Relaxed point defects in BaMg6Ge2 (P4/mmm)

Each is one defect in a periodic cell, named by the atoms that it adds and removes. Nearby atoms may have rearranged, and its site needn't be the most stable one. Unless it was free, the lattice is the bulk crystal's, which may come from another functional.

One interstitial N atom (Ba6Ge12Mg36N), relaxed in r2SCAN with the lattice free:
55
Lattice="9.1543 0 0 -4.5772 0 10.2784 0 -13.7413 0" pbc="T T T"
Ba 0.002 -13.684 0.024
Ba 0.002 -9.227 0.024
Ba 0.002 -4.585 0.002
Ge 2.288 -6.864 1.342
Ge 6.871 -6.864 1.342
Ge 2.288 -2.306 1.342
Ge 6.871 -2.306 1.342
Ge 2.292 -11.456 1.544
Ge 6.867 -11.456 1.544
Mg 2.346 -9.104 2.922
Mg 6.813 -9.104 2.922
Mg 0.002 -6.923 2.915
Mg 4.579 -6.847 2.903
Mg 2.286 -4.585 2.908
Mg 6.872 -4.585 2.908
Mg 4.579 -2.323 2.903
Mg 0.002 -2.247 2.915
Mg 2.346 -0.066 2.922
Mg 6.813 -0.066 2.922
Mg 0.002 -11.456 3.023
Mg 4.579 -11.456 3.057
Mg 0.002 -13.649 5.133
Mg -2.16 -11.456 5.133
N 0.002 -11.456 5.133
Mg 2.165 -11.456 5.133
Mg 0.002 -9.262 5.133
Mg 4.579 -9.098 5.133
Mg -2.276 -6.878 5.133
Mg 2.28 -6.878 5.133
Mg 0.002 -4.585 5.133
Mg 4.579 -4.585 5.133
Mg -2.276 -2.292 5.133
Mg 2.28 -2.292 5.133
Mg 4.579 -0.073 5.133
Mg 0.002 -11.456 7.243
Mg 4.579 -11.456 7.208
Mg -2.341 -9.104 7.344
Mg 2.346 -9.104 7.344
Mg -2.341 -0.066 7.344
Mg 2.346 -0.066 7.344
Mg 0.002 -6.923 7.351
Mg 4.579 -6.847 7.362
Mg -2.282 -4.585 7.357
Mg 2.286 -4.585 7.357
Mg 4.579 -2.323 7.362
Mg 0.002 -2.247 7.351
Ge -2.288 -11.456 8.722
Ge 2.292 -11.456 8.722
Ge -2.284 -6.864 8.924
Ge 2.288 -6.864 8.924
Ge -2.284 -2.306 8.924
Ge 2.288 -2.306 8.924
Ba 0.002 -13.684 10.242
Ba 0.002 -9.227 10.242
Ba 0.002 -4.585 10.263

One interstitial H atom (Ba8Ge16HMg48), relaxed in r2SCAN with the lattice free:
73
Lattice="-9.1469 -9.1469 0 9.1469 0 -10.3067 18.2938 -18.2938 -20.6134" pbc="T T T"
Mg 13.711 -27.434 -25.75
Mg 15.992 -25.153 -25.761
Mg 18.284 -22.86 -25.755
Mg 16 -20.576 -25.76
Mg 20.576 -20.568 -25.761
Mg 20.576 -16.006 -25.761
Mg 13.711 -25.137 -23.544
Mg 16 -22.866 -23.549
Mg 13.711 -20.56 -23.539
Mg 18.29 -20.576 -23.549
Mg 15.984 -18.287 -23.539
Mg 20.561 -18.287 -23.544
Mg 18.29 -15.998 -23.549
Mg 20.569 -13.72 -23.549
Ge 11.425 -25.148 -21.983
Ge 11.418 -20.579 -21.999
Ge 16.003 -20.579 -21.999
Ge 16.003 -15.995 -21.999
Ba 13.711 -18.287 -20.654
Ba 13.711 -22.856 -20.617
Ba 18.28 -18.287 -20.617
Ba 18.284 -13.713 -20.618
Ge 11.423 -20.575 -19.218
Ge 11.423 -15.999 -19.218
Ge 15.998 -15.999 -19.218
Ge 15.997 -11.427 -19.23
Mg 6.849 -22.857 -17.664
Mg 9.134 -20.572 -17.664
Mg 6.848 -18.287 -17.674
Mg 11.428 -18.287 -17.668
Mg 9.134 -16.002 -17.664
Mg 13.711 -16.004 -17.668
Mg 11.425 -13.71 -17.664
Mg 13.711 -11.424 -17.674
Mg 6.853 -15.998 -15.453
Mg 11.422 -11.429 -15.453
Mg 13.711 -9.14 -15.482
Mg 4.564 -22.856 -15.448
Mg 9.133 -18.287 -15.448
Mg 4.564 -13.718 -15.448
Mg 9.137 -13.713 -15.449
Mg 9.142 -9.14 -15.448
H 4.564 -18.287 -13.284
Mg 4.564 -16.014 -13.232
Mg 6.853 -13.707 -13.242
Mg 4.564 -11.437 -13.237
Mg 9.131 -11.429 -13.242
Mg 6.86 -9.14 -13.237
Mg 11.438 -9.14 -13.232
Mg 9.131 -6.851 -13.242
Mg 11.422 -4.561 -13.242
Ge 2.272 -15.995 -11.692
Ge 2.278 -11.426 -11.676
Ge 6.85 -11.426 -11.676
Ge 6.85 -6.854 -11.676
Ba 4.564 -13.718 -10.31
Ba 4.564 -9.14 -10.3
Ba 9.142 -9.14 -10.31
Ba 9.137 -4.567 -10.311
Ge 2.277 -11.427 -8.924
Ge 2.277 -6.853 -8.924
Ge 6.85 -6.853 -8.924
Ge 6.851 -2.281 -8.911
Mg -2.298 -13.717 -7.358
Mg -0.006 -11.425 -7.358
Mg -2.301 -9.14 -7.361
Mg 2.28 -9.14 -7.367
Mg -0.006 -6.855 -7.358
Mg 4.564 -6.856 -7.367
Mg 2.279 -4.57 -7.358
Mg 4.564 -2.276 -7.361
Mg -2.302 -11.421 -5.148
Mg 2.275 -6.851 -5.146

One interstitial P atom (Ba8Ge16Mg48P), relaxed in r2SCAN with the lattice free:
73
Lattice="-9.1687 -9.165 0 0 9.165 -10.4221 18.3374 18.33 -20.8441" pbc="T T T"
Ge 16.042 25.188 -29.909
Mg 11.471 18.329 -28.51
Mg 9.133 16.012 -28.329
Mg 13.809 20.646 -28.329
Mg 16.055 22.912 -28.331
Mg 4.626 13.753 -26.052
Mg 6.889 16.027 -26.052
P 11.471 18.329 -26.052
Mg 16.053 20.631 -26.052
Mg 18.316 22.905 -26.052
Mg 6.887 13.747 -23.774
Mg 9.133 16.012 -23.776
Mg 13.809 20.646 -23.776
Mg 11.471 18.329 -23.595
Ge 11.471 15.999 -22.259
Ge 6.899 11.47 -22.196
Ge 6.874 16.023 -22.196
Ba 4.606 9.164 -20.817
Ba 9.203 13.747 -20.841
Ba 13.738 13.747 -20.841
Ge 6.874 11.47 -19.487
Ge 6.899 16.023 -19.487
Ge 2.302 11.442 -19.432
Ge 11.471 11.494 -19.424
Ge 11.471 16.051 -19.432
Mg 0 6.876 -17.879
Mg 4.605 6.876 -17.879
Mg 6.897 9.164 -17.915
Mg 4.605 11.452 -17.879
Mg 9.133 11.481 -17.906
Mg 6.887 13.747 -17.909
Mg 11.471 13.777 -17.877
Mg 2.302 9.164 -17.843
Mg -0.022 4.588 -15.63
Mg -2.284 6.862 -15.63
Mg 2.302 6.889 -15.63
Mg 4.639 9.164 -15.63
Mg 8.969 9.164 -15.63
Mg 2.302 11.439 -15.63
Mg 6.889 11.466 -15.63
Mg 11.471 11.664 -15.63
Mg 4.626 13.74 -15.63
Mg -2.282 4.582 -13.352
Mg 2.302 4.612 -13.384
Mg 0 6.876 -13.382
Mg 4.605 6.876 -13.382
Mg 2.302 9.164 -13.418
Mg 4.605 11.452 -13.382
Mg 9.133 11.481 -13.354
Mg 6.897 9.164 -13.346
Ge -6.867 2.277 -11.829
Ge -2.295 2.305 -11.774
Ge 2.302 2.329 -11.837
Ge -2.269 6.858 -11.774
Ge 2.302 6.886 -11.829
Ba -0.002 -0.001 -10.395
Ba 0.035 4.582 -10.419
Ba 4.57 4.582 -10.419
Ba 4.606 9.164 -10.443
Ge -2.269 2.305 -9.065
Ge 2.302 6.834 -9.002
Mg -4.528 -2.318 -7.484
Mg -2.292 -0.001 -7.493
Mg 0 2.287 -7.457
Mg 2.302 4.551 -7.455
Mg -6.867 -2.501 -5.208
Mg -4.364 -0.001 -5.208
Mg -0.035 -0.001 -5.208
Mg -6.867 -4.614 -2.962
Mg 0 2.287 -2.96
Mg -4.528 -2.318 -2.932
Mg -2.292 -0.001 -2.924
Ba -0.002 -0.001 -0.021

One interstitial S atom (Ba8Ge16Mg48S), relaxed in r2SCAN with the lattice free:
73
Lattice="-9.1784 -9.1784 0 9.1784 0 -10.3766 18.3569 -18.3569 -20.7532" pbc="T T T"
Mg 16.041 -25.265 -25.96
Mg 20.6 -20.646 -25.909
Mg 13.746 -25.267 -23.731
Mg 16.042 -22.971 -23.731
Mg 13.746 -20.675 -23.731
Mg 18.327 -20.669 -23.712
Mg 16.048 -18.39 -23.712
Mg 20.623 -18.373 -23.712
Mg 18.344 -16.094 -23.712
Mg 20.629 -13.792 -23.731
Ge 11.449 -25.268 -22.172
Ge 11.449 -20.673 -22.172
Ge 16.043 -20.673 -22.172
Ge 16.048 -16.094 -22.134
Ba 13.746 -18.376 -20.78
Ba 18.33 -13.792 -20.78
Ba 18.335 -9.203 -20.754
Ba 13.746 -13.792 -20.75
Ge 11.406 -20.63 -19.432
Ge 11.453 -16.085 -19.373
Ge 16.039 -16.085 -19.373
Ge 16.039 -11.499 -19.373
Mg 6.88 -22.971 -17.811
Mg 9.157 -20.646 -17.82
Mg 6.892 -18.381 -17.82
Mg 11.422 -18.382 -17.82
Mg 9.157 -16.116 -17.82
Mg 13.746 -16.104 -17.811
Mg 11.434 -13.792 -17.811
Mg 13.746 -11.48 -17.811
Mg 6.863 -20.676 -15.583
Mg 9.157 -18.381 -15.569
Mg 11.451 -16.087 -15.583
Mg 9.134 -13.792 -15.58
Mg 13.746 -13.792 -15.587
Mg 11.451 -11.497 -15.583
Mg 13.746 -9.18 -15.58
Mg 6.893 -16.117 -15.532
Mg 6.893 -11.467 -15.532
Mg 11.421 -6.939 -15.532
Mg 4.568 -13.792 -15.173
Mg 4.568 -16.139 -13.299
Mg 6.915 -13.792 -13.299
Mg 9.166 -11.491 -13.336
Mg 4.568 -11.445 -13.299
Mg 6.869 -9.194 -13.336
Mg 11.445 -9.212 -13.336
Mg 9.148 -6.915 -13.336
Mg 11.399 -4.614 -13.299
Ge 2.266 -16.094 -11.758
Ge 2.266 -11.49 -11.758
Ge 6.87 -11.49 -11.758
Ge 6.865 -6.911 -11.795
Ba 4.568 -9.209 -10.403
Ba 4.568 -4.614 -10.359
Ba 9.163 -4.614 -10.403
Ba 9.157 -0.025 -10.378
Ge 2.228 -6.954 -9.056
Ge 6.908 -6.954 -9.056
Ge 6.908 -2.274 -9.056
Ge 2.275 -11.499 -8.997
Mg -2.171 -13.792 -7.534
Mg 4.568 -7.053 -7.534
Mg 2.128 -4.614 -7.534
Mg 4.568 -2.174 -7.534
Mg -0.022 -11.468 -7.443
Mg -2.287 -9.203 -7.443
Mg 2.244 -9.203 -7.443
Mg -0.021 -6.938 -7.443
S 4.568 -4.614 -7.159
Mg -0.021 -9.203 -5.192
Mg 0.001 -4.614 -5.203
Mg 4.568 -0.047 -5.203

One interstitial C atom (Ba8CGe16Mg48), relaxed in r2SCAN with the lattice free:
73
Lattice="-9.1409 -9.1401 0 0 9.1401 -10.3497 18.2818 18.2802 -20.6994" pbc="T T T"
Mg 9.097 15.98 -28.156
Mg 13.76 20.61 -28.156
Mg 11.428 18.295 -28.075
Mg 15.999 22.865 -28.141
Mg 9.135 13.744 -25.896
Mg 11.428 16.102 -25.896
Mg 9.222 18.295 -25.896
C 11.428 18.295 -25.896
Mg 13.635 18.295 -25.896
Mg 11.428 20.488 -25.896
Mg 13.722 22.846 -25.896
Mg 6.858 13.725 -23.651
Mg 11.428 18.295 -23.717
Mg 9.097 15.98 -23.635
Mg 13.76 20.61 -23.635
Ge 11.428 16.008 -22.168
Ge 6.871 11.448 -22.07
Ba 9.176 13.725 -20.721
Ba 13.68 13.725 -20.721
Ba 9.157 18.295 -20.724
Ba 13.699 18.295 -20.724
Ge 6.845 11.448 -19.372
Ge 6.871 16.001 -19.372
Ge 15.986 16.001 -19.372
Ge 11.428 11.442 -19.274
Ge 11.428 16.012 -19.319
Mg -0.009 6.872 -17.77
Mg 4.584 6.872 -17.77
Mg 6.895 9.155 -17.783
Mg 4.584 11.438 -17.77
Mg 9.097 11.47 -17.807
Mg 6.858 13.725 -17.791
Mg 2.287 9.155 -17.75
Mg 11.428 13.728 -17.746
Mg 2.287 6.887 -15.546
Mg 6.892 6.897 -15.546
Mg 4.611 9.155 -15.546
Mg 2.287 11.423 -15.546
Mg 6.892 11.412 -15.546
Mg 9.135 13.706 -15.546
Mg -2.283 4.585 -13.301
Mg 2.287 4.587 -13.347
Mg -0.009 6.872 -13.322
Mg 4.584 6.872 -13.322
Mg 2.287 9.155 -13.343
Mg 6.895 9.155 -13.31
Mg 4.584 11.438 -13.322
Mg 9.097 11.47 -13.286
Ge 2.287 2.301 -11.818
Ge 2.287 6.872 -11.773
Ge -2.296 2.308 -11.72
Ge -2.27 6.861 -11.72
Ge 6.845 6.861 -11.72
Ba 0.035 4.585 -10.371
Ba 4.539 4.585 -10.371
Ba 0.016 9.155 -10.368
Ba 4.558 9.155 -10.368
Ge -2.27 2.308 -9.022
Ge 2.287 2.298 -8.969
Ge 2.287 6.868 -8.924
Mg -4.522 -2.3 -7.457
Mg -2.32 0.015 -7.433
Mg -0.009 2.298 -7.42
Mg 2.287 4.582 -7.396
Mg -4.56 -4.536 -5.196
Mg -2.317 -2.243 -5.196
Mg -0.037 0.015 -5.196
Mg -2.317 2.272 -5.196
Mg -6.854 -4.558 -2.997
Mg -2.32 0.015 -2.96
Mg -0.009 2.298 -2.972
Mg -4.522 -2.3 -2.936
Ge -6.854 -6.842 -1.423

One interstitial O atom (Ba8Ge16Mg48O), relaxed in r2SCAN with the lattice free:
73
Lattice="-9.139 -9.1391 0 9.1391 0 -10.3244 18.2781 -18.2781 -20.6487" pbc="T T T"
O 18.28 -22.864 -27.812
Mg 22.85 -18.295 -25.839
Mg 13.708 -25.15 -23.607
Mg 15.998 -22.864 -23.613
Mg 13.708 -20.578 -23.607
Mg 18.28 -20.582 -23.613
Mg 15.994 -18.292 -23.607
Mg 20.566 -18.292 -23.607
Mg 18.28 -16.015 -23.63
Mg 20.57 -13.725 -23.63
Ge 11.424 -25.147 -22.067
Ge 11.424 -20.581 -22.067
Ge 15.997 -16.008 -22.067
Ge 15.996 -20.58 -22.049
Ba 13.721 -13.725 -20.655
Ba 18.28 -13.725 -20.668
Ba 18.28 -9.166 -20.655
Ba 13.711 -18.295 -20.645
Ge 11.438 -20.567 -19.29
Ge 11.426 -16.01 -19.281
Ge 15.983 -16.023 -19.29
Ge 15.983 -11.428 -19.29
Mg 7.022 -22.864 -17.754
Mg 9.141 -20.745 -17.754
Mg 6.861 -18.307 -17.736
Mg 11.421 -18.307 -17.736
Mg 9.141 -16.018 -17.722
Mg 13.723 -16.005 -17.736
Mg 11.434 -13.725 -17.722
Mg 13.723 -11.445 -17.736
Mg 4.613 -22.864 -15.532
Mg 6.821 -20.544 -15.48
Mg 9.141 -18.336 -15.532
Mg 6.85 -16.016 -15.52
Mg 11.432 -16.016 -15.52
Mg 9.141 -13.725 -15.517
Mg 11.432 -11.434 -15.52
Mg 13.711 -9.156 -15.515
Mg 11.462 -6.907 -15.48
Mg 4.574 -16.011 -13.283
Mg 6.851 -13.725 -13.305
Mg 4.574 -11.439 -13.283
Mg 9.141 -11.435 -13.305
Mg 6.855 -9.158 -13.283
Mg 11.427 -9.158 -13.283
Mg 9.141 -6.869 -13.289
Mg 11.424 -4.586 -13.289
Ge 2.287 -16.01 -11.725
Ge 2.287 -11.441 -11.725
Ge 6.858 -11.442 -11.742
Ge 6.857 -6.871 -11.725
Ba 4.572 -9.156 -10.321
Ba 9.141 -4.586 -10.333
Ge 2.287 -11.441 -8.957
Ge 2.299 -6.883 -8.966
Ge 6.857 -6.871 -8.957
Ge 6.857 -2.302 -8.957
Mg -2.291 -13.725 -7.397
Mg 0.002 -11.432 -7.397
Mg -2.278 -9.144 -7.412
Mg 2.282 -9.144 -7.412
Mg 4.56 -6.866 -7.412
Mg 0.002 -6.705 -7.429
Mg 2.121 -4.586 -7.429
Mg 4.56 -2.306 -7.412
Mg -2.289 -11.434 -5.196
Mg 0.002 -9.114 -5.208
Mg -2.318 -6.907 -5.156
Mg 4.53 -4.586 -5.208
Mg 2.323 -2.266 -5.156
Mg 0.002 -4.586 -5.139
Ba -4.578 -4.586 -0.006
Ba 0.002 -0.006 -0.006

One interstitial B atom (BBa8Ge16Mg48), relaxed in r2SCAN with the lattice free:
73
Lattice="-9.1366 -9.1565 0 9.1366 0 -10.3653 18.2732 -18.313 -20.7306" pbc="T T T"
Mg 13.728 -22.886 -25.902
Mg 15.99 -20.594 -25.902
Mg 18.278 -18.314 -25.902
Mg 20.575 -16.028 -25.902
Mg 13.728 -25.183 -23.673
Mg 16.007 -22.892 -23.66
Mg 18.286 -20.601 -23.673
Mg 15.998 -18.314 -23.659
Mg 20.575 -18.314 -23.682
Mg 18.286 -16.027 -23.673
Mg 20.575 -13.744 -23.676
Mg 13.751 -20.621 -23.649
Ge 11.438 -25.184 -22.105
Ge 11.438 -20.615 -22.12
Ge 16.011 -20.609 -22.082
Ge 16.011 -16.019 -22.082
Ba 9.175 -22.892 -20.72
Ba 9.152 -18.314 -20.705
Ba 13.725 -18.314 -20.705
Ba 13.702 -13.736 -20.72
Ge 16.002 -16.019 -19.357
Ge 16.011 -11.453 -19.357
Ge 11.438 -20.6 -19.335
Ge 11.438 -16.028 -19.335
Mg 6.87 -22.892 -17.779
Mg 9.149 -20.601 -17.767
Mg 6.861 -18.314 -17.781
Mg 11.438 -18.314 -17.758
Mg 9.149 -16.027 -17.767
Mg 13.728 -16.027 -17.767
Mg 11.438 -13.744 -17.763
Mg 13.751 -11.465 -17.791
Mg 4.615 -18.314 -15.537
Mg 6.854 -16.034 -15.537
Mg 4.592 -13.742 -15.537
Mg 9.149 -13.73 -15.537
Mg 11.438 -11.452 -15.537
Mg 6.887 -11.438 -15.537
Mg 9.125 -9.157 -15.537
B 11.438 -9.157 -15.537
Mg 11.438 -6.862 -15.537
Mg 4.614 -16.007 -13.284
Mg 6.87 -13.736 -13.295
Mg 9.126 -11.465 -13.284
Mg 4.591 -11.445 -13.307
Mg 6.879 -9.157 -13.293
Mg 11.438 -9.157 -13.258
Mg 9.126 -6.85 -13.284
Mg 11.438 -4.571 -13.311
Ge 2.302 -16.013 -11.755
Ge 6.866 -11.453 -11.717
Ge 2.302 -11.444 -11.74
Ge 6.866 -6.862 -11.717
Ba 0.038 -13.736 -10.354
Ba 0.016 -9.157 -10.369
Ba 4.588 -9.157 -10.369
Ba 4.566 -4.579 -10.354
Ge 2.302 -11.459 -8.954
Ge 2.302 -6.856 -8.954
Ge 6.875 -6.862 -8.992
Ge 6.866 -2.296 -8.992
Mg 2.302 -9.157 -7.451
Mg -2.266 -13.736 -7.414
Mg -0.01 -11.465 -7.425
Mg -2.258 -9.157 -7.416
Mg -0.01 -6.85 -7.425
Mg 4.614 -6.85 -7.425
Mg 2.302 -4.571 -7.398
Mg 4.591 -2.288 -7.402
Mg -4.537 -9.157 -5.172
Mg -2.25 -6.877 -5.172
Mg 0.012 -4.585 -5.172
Mg 2.302 -2.287 -5.172

One interstitial F atom (Ba8FGe16Mg48), relaxed in r2SCAN with the lattice free:
73
Lattice="9.1516 -9.1516 0 -0.0015 -9.1532 -10.3193 18.3054 -18.3012 -20.6408" pbc="T T T"
Mg 25.166 -32.042 -28.015
Mg 22.871 -29.747 -28.015
Mg 20.582 -27.47 -28.028
Mg 18.291 -25.179 -28.028
Mg 25.158 -29.755 -25.804
Mg 22.868 -27.447 -25.793
Mg 20.545 -25.217 -25.835
Mg 18.314 -22.893 -25.793
Mg 22.872 -29.739 -23.585
Mg 20.577 -27.465 -23.58
Mg 18.296 -25.184 -23.58
Mg 16.022 -22.89 -23.585
Ge 20.559 -25.203 -22.009
Ge 16.009 -20.601 -22.027
Ba 18.294 -22.889 -20.649
Ba 13.721 -18.315 -20.649
Ge 20.581 -25.18 -19.255
Ge 25.159 -25.176 -19.257
Ge 16.008 -20.602 -19.271
Ge 20.586 -20.602 -19.257
Mg 16.01 -22.889 -17.706
Mg 20.582 -22.889 -17.701
Mg 13.72 -20.599 -17.706
Mg 18.293 -20.604 -17.703
Mg 11.432 -18.315 -17.702
Mg 16.006 -18.317 -17.703
Mg 9.143 -16.026 -17.702
Mg 13.721 -16.028 -17.701
Mg 16.008 -20.602 -15.476
Mg 20.593 -20.598 -15.485
Mg 13.72 -18.302 -15.489
Mg 18.291 -18.319 -15.487
Mg 11.437 -16.021 -15.485
Mg 16.012 -16.017 -15.485
Mg 9.156 -13.738 -15.489
Mg 13.72 -13.738 -15.474
Mg 18.311 -20.594 -13.272
Mg 13.719 -20.505 -13.261
Mg 11.424 -18.302 -13.268
Mg 16.016 -18.298 -13.272
Mg 9.156 -16.034 -13.268
Mg 13.721 -16.041 -13.263
Mg 6.953 -13.739 -13.261
Mg 11.417 -13.737 -13.263
Ge 11.435 -16.023 -11.704
Ge 16.007 -16.023 -11.704
Ge 6.852 -11.454 -11.739
Ge 11.435 -11.451 -11.704
Ba 9.149 -13.738 -10.322
Ba 13.72 -13.738 -10.327
Ba 4.568 -9.158 -10.322
Ba 9.14 -9.167 -10.335
Ge 11.431 -16.027 -8.937
Ge 16.008 -16.026 -8.942
Ge 6.853 -11.453 -8.926
Ge 11.432 -11.45 -8.942
Mg 11.435 -13.738 -7.375
Mg 9.146 -11.453 -7.377
Mg 6.854 -9.16 -7.377
Mg 4.568 -6.872 -7.375
Mg 13.729 -13.729 -5.217
Mg 11.423 -11.431 -5.168
Mg 9.146 -9.161 -5.165
Mg 6.875 -6.883 -5.168
F 4.371 -4.784 -3.145
Mg 9.14 -11.449 -2.949
Mg 6.858 -9.166 -2.949
Mg 4.554 -6.892 -2.916
Mg 2.263 -4.601 -2.916
Ge 6.863 -6.876 -1.41
Ge 2.278 -2.292 -1.41
Ba 9.145 -9.162 -0.022
Ba 4.57 -4.585 -0.022

One interstitial Al atom (AlBa8Ge16Mg48), relaxed in r2SCAN with the lattice free:
73
Lattice="-9.1825 -9.1829 0 0 9.1829 -10.3942 18.3649 18.3658 -20.7884" pbc="T T T"
Ge 16.11 25.256 -29.793
Mg 13.805 20.712 -28.246
Mg 16.112 22.963 -28.239
Mg 9.22 16.224 -28.076
Mg 6.751 15.876 -25.975
Al 10.649 18.381 -25.975
Mg 13.693 18.381 -25.975
Mg 16.065 20.677 -25.975
Mg 9.22 16.224 -23.874
Mg 6.929 13.78 -23.711
Mg 13.805 20.712 -23.704
Mg 11.677 18.381 -23.494
Ge 6.911 11.495 -22.168
Ge 6.927 16.073 -22.156
Ge 11.477 16.061 -22.142
Ba 4.611 9.198 -20.778
Ba 9.195 13.789 -20.777
Ba 13.785 13.789 -20.778
Ge 6.927 11.505 -19.398
Ge 11.478 11.517 -19.413
Ge 6.911 16.083 -19.387
Ge 11.48 16.087 -19.393
Mg 6.685 9.198 -18.022
Mg 11.464 13.803 -17.852
Mg 0.013 6.926 -17.807
Mg 4.582 6.867 -17.848
Mg 2.351 9.198 -17.808
Mg 4.582 11.529 -17.848
Mg 6.929 13.798 -17.844
Mg 9.22 11.355 -17.681
Mg 0.013 4.632 -15.58
Mg 4.601 4.607 -15.58
Mg 2.319 6.902 -15.58
Mg 4.675 9.198 -15.58
Mg 8.079 9.198 -15.58
Mg 2.319 11.493 -15.58
Mg 6.751 11.702 -15.58
Mg 11.625 11.728 -15.58
Mg 9.22 11.355 -13.479
Mg 0.013 6.926 -13.354
Mg 2.351 9.198 -13.352
Mg -2.253 4.616 -13.316
Mg 2.282 4.621 -13.309
Mg 4.582 6.867 -13.313
Mg 4.582 11.529 -13.313
Mg 6.685 9.198 -13.139
Ge -2.255 2.322 -11.762
Ge -2.271 6.9 -11.774
Ge 2.298 6.904 -11.768
Ge 2.295 2.335 -11.748
Ba -4.572 0.015 -10.383
Ba 0.012 4.606 -10.383
Ba 4.602 4.606 -10.383
Ba 0.007 0.015 -10.347
Ge -2.271 2.312 -8.993
Ge 2.298 2.308 -8.999
Ge 2.295 6.878 -9.019
Mg -6.688 0.015 -7.667
Mg -4.56 -2.317 -7.457
Mg 2.282 4.592 -7.458
Mg -2.328 0.015 -7.411
Mg 0.013 2.286 -7.412
Mg -4.581 -4.577 -5.186
Mg -6.74 -2.516 -5.186
Mg -2.3 -2.282 -5.186
Mg 0.014 0.015 -5.186
Mg 0.013 4.58 -5.186
Mg -2.328 0.015 -2.962
Mg 0.013 2.286 -2.96
Mg -6.901 -4.591 -2.914
Mg -4.56 -2.317 -2.915
Ge -6.885 -6.875 -1.374
Ba 0.007 0.015 -0.025

One interstitial Zn atom (Ba8Ge16Mg48Zn), relaxed in r2SCAN with the lattice free:
73
Lattice="-9.1738 -9.1694 0 -0.001 9.1704 -10.3854 18.3477 18.339 -20.7707" pbc="T T T"
Ge 11.508 20.63 -29.82
Ge 16.059 25.212 -29.769
Mg 9.183 16.055 -28.201
Mg 11.493 18.333 -28.22
Mg 13.793 20.639 -28.242
Mg 16.077 22.923 -28.199
Mg 4.623 13.765 -25.969
Mg 6.886 16.052 -25.969
Mg 9.182 18.283 -25.969
Mg 11.733 20.568 -25.969
Mg 6.903 13.754 -23.738
Mg 9.183 16.055 -23.736
Mg 11.493 18.333 -23.718
Mg 13.793 20.639 -23.696
Ge 6.897 11.464 -22.161
Ge 6.886 16.042 -22.169
Ge 11.48 16.042 -22.168
Ge 2.334 11.461 -22.118
Ba 4.595 13.758 -20.777
Ba 9.184 13.775 -20.81
Ba 13.769 18.328 -20.775
Ba 9.183 18.309 -20.744
Ge 2.296 11.465 -19.39
Ge 6.857 11.461 -19.435
Ge 6.885 16.029 -19.383
Ge 11.48 16.028 -19.379
Mg 9.182 11.377 -18.087
Mg 0.008 6.975 -17.88
Mg 4.575 11.47 -17.854
Mg 4.597 6.862 -17.826
Mg 2.313 9.179 -17.828
Mg 6.873 9.163 -17.834
Mg 6.938 13.731 -17.775
Mg 11.425 13.727 -17.769
Mg 0.002 5.098 -15.583
Mg 2.369 6.946 -15.583
Mg 0.008 9.166 -15.583
Mg 4.576 9.153 -15.583
Mg 6.651 11.405 -15.583
Mg 2.305 11.459 -15.583
Zn 9.197 11.778 -15.583
Mg -2.236 4.561 -13.391
Mg 2.251 4.558 -13.398
Mg 4.597 6.862 -13.341
Mg 0.008 6.975 -13.287
Mg 2.313 9.179 -13.339
Mg 6.873 9.163 -13.333
Mg 4.575 11.47 -13.313
Mg 9.182 11.377 -13.079
Ge -6.878 2.295 -11.777
Ge -2.289 6.86 -11.783
Ge 2.306 6.858 -11.787
Ge -2.317 2.291 -11.732
Ba -4.579 4.588 -10.39
Ba 0.01 4.606 -10.357
Ba 0.009 9.139 -10.423
Ba 4.596 9.159 -10.392
Ge -2.277 2.295 -9.006
Ge 2.306 6.872 -8.999
Mg -4.579 -2.308 -7.443
Mg -2.294 0.009 -7.444
Mg 0.01 2.279 -7.425
Mg 2.29 4.584 -7.428
Mg -4.602 -4.575 -5.198
Mg -6.867 -2.287 -5.198
Mg -2.352 -2.223 -5.198
Mg -4.553 -0.02 -5.198
Mg -2.288 2.288 -5.198
Mg 0.009 4.574 -5.198
Mg -6.884 -4.586 -2.968
Mg -4.579 -2.308 -2.954
Mg -2.294 0.009 -2.952
Mg 0.01 2.279 -2.971
